Relaxed structures: Pm-3m CuAu3(110) on Im-3m W(110)

2 cells of CuAu3(110) on 6 of W(110), with [1-10] along [1-1-1]; the film is strained by −3.2% and −3.2% in the plane and +5.2% along its normal. The learned potential PET-MAD placed the film on the substrate, for up to three pairs of terminations. DFT then relaxed up to 6 Å on each side of the interface, with the rest of the substrate held and the rest of the film rigid, and the same atoms of each slab alone.

The interface (30 Au, 10 Cu and 36 W atoms), relaxed in r2SCAN+rVV10:
76
Lattice="-5.4713 0 0 0 -7.7376 0 0 0 40.32" pbc="T T F"
W -4.559 -6.445 6.856
W -1.823 -6.445 6.856
W -5.47 -3.866 6.856
W -2.735 -3.866 6.856
W -3.647 -1.287 6.856
W -0.911 -1.287 6.856
W -5.47 -7.736 9.007
W -2.734 -7.736 9.007
W -3.646 -5.157 9.007
W -0.911 -5.157 9.007
W -4.558 -2.578 9.007
W -1.823 -2.578 9.007
W -4.559 -6.448 11.235
W -1.824 -6.448 11.235
W -2.736 -3.869 11.235
W 0 -3.869 11.235
W -3.647 -1.29 11.235
W -0.912 -1.29 11.235
W -2.738 -7.735 13.465
W -0.002 -7.735 13.465
W -3.65 -5.156 13.471
W -0.915 -5.155 13.469
W -4.561 -2.579 13.47
W -1.825 -2.579 13.466
W -4.57 -6.437 15.705
W -1.832 -6.44 15.704
W -2.743 -3.865 15.714
W -0.003 -3.858 15.717
W -3.659 -1.288 15.7
W -0.915 -1.281 15.702
W -2.797 -7.728 17.884
W -0.028 -7.732 17.91
W -3.67 -5.16 17.927
W -0.929 -5.143 17.903
W -4.554 -2.569 17.947
W -1.843 -2.526 17.884
Cu -4.357 -6.789 20.054
Au -1.629 -6.677 20.135
Au -2.39 -3.929 20.133
Cu -3.277 -1.364 20.08
Au -0.507 -1.538 20.204
Au -5.144 -4.264 20.252
Au -3.398 -5.56 22.207
Cu -0.677 -5.599 22.346
Au -3.762 -2.838 22.259
Cu -1.033 -3.053 22.376
Au -4.841 -0.239 22.448
Au -2.085 -0.456 22.458
Au -2.146 -6.149 24.541
Au -5.038 -2.214 24.544
Au -4.848 -6.092 24.583
Au -2.324 -2.27 24.587
Cu -3.59 -4.182 26.045
Au -0.855 -4.182 26.045
Cu -3.59 -0.313 26.045
Au -0.855 -0.313 26.045
Au -4.958 -6.116 27.532
Au -2.222 -6.116 27.532
Au -4.958 -2.248 27.532
Au -2.222 -2.248 27.532
Au -3.589 -4.183 29.026
Cu -0.856 -4.181 29.022
Au -3.589 -0.314 29.026
Cu -0.856 -0.312 29.022
Au -4.962 -6.117 30.496
Au -2.217 -6.116 30.5
Au -4.962 -2.248 30.496
Au -2.217 -2.248 30.5
Au -0.851 -4.182 32.035
Au -0.851 -0.313 32.035
Cu -3.588 -4.181 32.092
Cu -3.588 -0.312 32.092
Au -4.912 -6.114 33.46
Au -2.251 -6.116 33.462
Au -4.912 -2.246 33.46
Au -2.251 -2.247 33.462

The strained slab of Pm-3m CuAu3(110) alone (30 Au and 10 Cu atoms), relaxed in r2SCAN+rVV10:
40
Lattice="-5.4713 0 0 0 -7.7376 0 0 0 26.88" pbc="T T F"
Au -0.857 -4.161 6.814
Au -0.857 -0.293 6.814
Cu -3.593 -4.162 7.025
Cu -3.593 -0.293 7.025
Au -4.959 -6.096 8.191
Au -2.226 -6.096 8.191
Au -4.959 -2.227 8.191
Au -2.226 -2.227 8.191
Au -3.594 -4.161 9.726
Cu -0.858 -4.161 9.697
Au -3.594 -0.292 9.726
Cu -0.858 -0.292 9.697
Au -4.966 -6.096 11.185
Au -2.222 -6.096 11.185
Au -4.966 -2.227 11.185
Au -2.222 -2.227 11.185
Cu -3.594 -4.161 12.686
Au -0.859 -4.161 12.686
Cu -3.594 -0.293 12.686
Au -0.859 -0.293 12.686
Au -4.962 -6.096 14.173
Au -2.227 -6.096 14.173
Au -4.962 -2.227 14.173
Au -2.227 -2.227 14.173
Au -3.593 -4.162 15.666
Cu -0.86 -4.161 15.662
Au -3.593 -0.293 15.666
Cu -0.86 -0.292 15.662
Au -4.966 -6.096 17.137
Au -2.221 -6.096 17.14
Au -4.966 -2.228 17.137
Au -2.221 -2.227 17.14
Cu -3.592 -4.16 18.733
Au -0.855 -4.161 18.676
Cu -3.592 -0.292 18.733
Au -0.855 -0.293 18.676
Au -4.916 -6.094 20.1
Au -2.255 -6.096 20.103
Au -4.916 -2.225 20.1
Au -2.255 -2.227 20.103

The interface (30 Au, 10 Cu and 36 W atoms), relaxed in r2SCAN+rVV10:
76
Lattice="-5.4713 0 0 0 -7.7376 0 0 0 40.32" pbc="T T F"
W -4.559 -6.445 6.853
W -1.823 -6.445 6.853
W -5.47 -3.866 6.853
W -2.735 -3.866 6.853
W -3.647 -1.287 6.853
W -0.911 -1.287 6.853
W -5.47 -7.736 9.004
W -2.734 -7.736 9.004
W -3.646 -5.157 9.004
W -0.911 -5.157 9.004
W -4.558 -2.578 9.004
W -1.823 -2.578 9.004
W -4.559 -6.448 11.232
W -1.824 -6.448 11.232
W -2.736 -3.869 11.232
W 0 -3.869 11.232
W -3.647 -1.29 11.232
W -0.912 -1.29 11.232
W -3.647 -5.161 13.462
W -0.91 -5.16 13.463
W -4.556 -2.579 13.464
W -1.822 -2.579 13.464
W -5.468 -0.003 13.469
W -2.733 -0.003 13.467
W -4.549 -6.453 15.705
W -1.814 -6.45 15.702
W -5.462 -3.873 15.698
W -2.729 -3.874 15.696
W -3.639 -1.3 15.714
W -0.9 -1.298 15.708
W -0.877 -5.152 17.906
W -3.603 -5.146 17.901
W -4.564 -2.618 17.919
W -1.811 -2.64 17.909
W -5.444 -0.007 17.903
W -2.687 -0.011 17.883
Au -1.234 -1.159 20.149
Au -3.984 -1.032 20.113
Au -2.146 -6.18 20.172
Au -4.907 -6.072 20.159
Cu -0.382 -3.634 20.161
Au -3.123 -3.629 20.32
Cu -0.805 -7.278 22.129
Au -3.577 -7.25 22.413
Au -5.033 -1.924 22.536
Au -2.299 -1.971 22.636
Au -4.914 -4.759 22.665
Au -2.165 -4.933 22.894
Au -0.775 -7.038 24.587
Cu -3.58 -3.218 24.57
Au -0.805 -3.186 24.624
Cu -3.513 -7.026 24.881
Au -4.9 -5.106 26.066
Au -2.164 -5.106 26.066
Au -4.9 -1.237 26.066
Au -2.164 -1.237 26.066
Au -3.532 -7.04 27.553
Cu -0.797 -7.04 27.553
Au -3.532 -3.171 27.553
Cu -0.797 -3.171 27.553
Au -4.895 -5.107 29.039
Au -2.165 -5.106 29.038
Au -4.895 -1.238 29.039
Au -2.165 -1.237 29.038
Cu -3.532 -7.04 30.513
Au -0.796 -7.041 30.496
Cu -3.532 -3.171 30.513
Au -0.796 -3.172 30.496
Au -4.894 -5.106 32.069
Au -2.16 -5.107 32.074
Au -4.894 -1.237 32.069
Au -2.16 -1.238 32.074
Cu -0.79 -7.04 33.212
Cu -0.79 -3.171 33.212
Au -3.528 -7.04 33.462
Au -3.528 -3.171 33.462

The strained slab of Pm-3m CuAu3(110) alone (30 Au and 10 Cu atoms), relaxed in r2SCAN+rVV10:
40
Lattice="-5.4713 0 0 0 -7.7376 0 0 0 26.88" pbc="T T F"
Au -4.929 -5.157 6.8
Au -2.117 -5.157 6.801
Au -4.929 -1.289 6.8
Au -2.117 -1.289 6.801
Au -3.524 -7.092 8.23
Cu -0.788 -7.092 8.176
Au -3.524 -3.223 8.23
Cu -0.788 -3.223 8.176
Au -4.891 -5.157 9.732
Au -2.159 -5.157 9.733
Au -4.891 -1.288 9.732
Au -2.159 -1.288 9.733
Cu -3.525 -7.091 11.192
Au -0.789 -7.092 11.191
Cu -3.525 -3.222 11.192
Au -0.789 -3.223 11.191
Au -4.893 -5.157 12.707
Au -2.158 -5.157 12.707
Au -4.893 -1.288 12.707
Au -2.158 -1.288 12.707
Au -3.526 -7.091 14.194
Cu -0.79 -7.091 14.194
Au -3.526 -3.223 14.194
Cu -0.79 -3.223 14.194
Au -4.888 -5.158 15.68
Au -2.159 -5.157 15.679
Au -4.888 -1.289 15.68
Au -2.159 -1.288 15.679
Au -0.79 -7.092 17.137
Au -0.79 -3.223 17.137
Cu -3.526 -7.091 17.155
Cu -3.526 -3.222 17.155
Au -4.888 -5.157 18.711
Au -2.154 -5.158 18.715
Au -4.888 -1.288 18.711
Au -2.154 -1.289 18.715
Cu -0.783 -7.091 19.853
Cu -0.783 -3.222 19.853
Au -3.522 -7.091 20.103
Au -3.522 -3.222 20.103

The interface (30 Au, 10 Cu and 36 W atoms), relaxed in r2SCAN+rVV10:
76
Lattice="-5.4713 0 0 0 -7.7376 0 0 0 40.32" pbc="T T F"
W -4.559 -6.445 6.551
W -1.823 -6.445 6.551
W -5.47 -3.866 6.551
W -2.735 -3.866 6.551
W -3.647 -1.287 6.551
W -0.911 -1.287 6.551
W -5.47 -7.736 8.703
W -2.734 -7.736 8.703
W -3.646 -5.157 8.703
W -0.911 -5.157 8.703
W -4.558 -2.578 8.703
W -1.823 -2.578 8.703
W -4.559 -6.448 10.93
W -1.824 -6.448 10.93
W -2.736 -3.869 10.93
W 0 -3.869 10.93
W -3.647 -1.29 10.93
W -0.912 -1.29 10.93
W -2.737 -7.735 13.168
W -0.001 -7.734 13.165
W -3.648 -5.155 13.161
W -0.911 -5.156 13.159
W -4.563 -2.572 13.163
W -1.825 -2.572 13.166
W -4.552 -6.431 15.411
W -1.831 -6.445 15.396
W -2.747 -3.854 15.391
W -0.007 -3.858 15.39
W -3.65 -1.277 15.412
W -0.92 -1.282 15.42
W -0.944 -5.136 17.544
W -5.461 -7.68 17.604
W -2.731 -7.706 17.628
W -3.629 -5.117 17.635
W -4.593 -2.586 17.579
W -1.871 -2.599 17.63
Cu -1.548 -6.532 19.656
Au -0.058 -4.018 19.828
Au -3.447 -1.565 19.801
Au -0.706 -1.321 19.841
Au -4.224 -6.518 19.943
Cu -2.136 -2.991 21.383
Au -1.53 -5.343 21.861
Au -4.16 -4.628 22.151
Au -4.489 -0.642 22.155
Au -1.794 -0.468 22.205
Au -0.407 -2.756 23.379
Cu -3.12 -2.602 23.617
Cu -3.011 -6.498 23.796
Au -0.184 -6.535 23.844
Au -4.39 -4.49 25.134
Au -1.654 -4.547 25.089
Au -1.647 -0.801 25.108
Au -4.398 -0.828 25.15
Au -2.996 -6.534 26.622
Cu -0.26 -6.534 26.622
Au -2.996 -2.666 26.622
Cu -0.26 -2.666 26.622
Au -4.364 -4.6 28.109
Au -1.628 -4.6 28.109
Au -4.364 -0.731 28.109
Au -1.628 -0.731 28.109
Cu -2.955 -6.534 29.581
Au -0.285 -6.535 29.604
Cu -2.955 -2.665 29.581
Au -0.285 -2.666 29.604
Au -4.238 -4.601 30.969
Au -4.238 -0.732 30.969
Au -1.535 -4.601 31.247
Au -1.535 -0.733 31.247
Cu -0.238 -6.535 32.45
Cu -0.238 -2.666 32.45
Au -2.941 -6.535 32.658
Au -2.941 -2.667 32.658
Au -4.629 -4.601 33.754
Au -4.629 -0.732 33.754

The strained slab of Pm-3m CuAu3(110) alone (30 Au and 10 Cu atoms), relaxed in r2SCAN+rVV10:
40
Lattice="-5.4713 0 0 0 -7.7376 0 0 0 28" pbc="T T F"
Au -4.339 -0.705 6.839
Au -1.669 -0.707 6.838
Au -0.268 -6.348 7.927
Au -0.266 -2.802 7.924
Cu -3.007 -6.581 8.304
Cu -3.008 -2.568 8.303
Au -4.329 -4.575 9.469
Au -1.673 -4.573 9.481
Au -4.35 -0.705 9.694
Au -1.653 -0.706 9.684
Cu -3.009 -6.454 11.011
Cu -3.008 -2.694 11.013
Au -0.271 -6.474 11.085
Au -0.269 -2.675 11.086
Au -1.649 -4.574 12.545
Au -4.377 -4.575 12.558
Au -4.388 -0.705 12.591
Au -1.648 -0.705 12.573
Au -3.011 -6.508 14.047
Cu -0.275 -6.508 14.047
Au -3.011 -2.64 14.047
Cu -0.275 -2.64 14.047
Au -4.378 -4.574 15.534
Au -1.643 -4.574 15.534
Au -4.378 -0.705 15.534
Au -1.643 -0.705 15.534
Cu -2.97 -6.508 17.006
Au -0.3 -6.509 17.028
Cu -2.97 -2.639 17.006
Au -0.3 -2.64 17.028
Au -4.253 -4.575 18.394
Au -4.253 -0.706 18.394
Au -1.55 -4.576 18.671
Au -1.55 -0.707 18.671
Cu -0.253 -6.509 19.875
Cu -0.253 -2.64 19.875
Au -2.956 -6.51 20.083
Au -2.956 -2.641 20.083
Au -4.644 -4.575 21.178
Au -4.644 -0.706 21.178
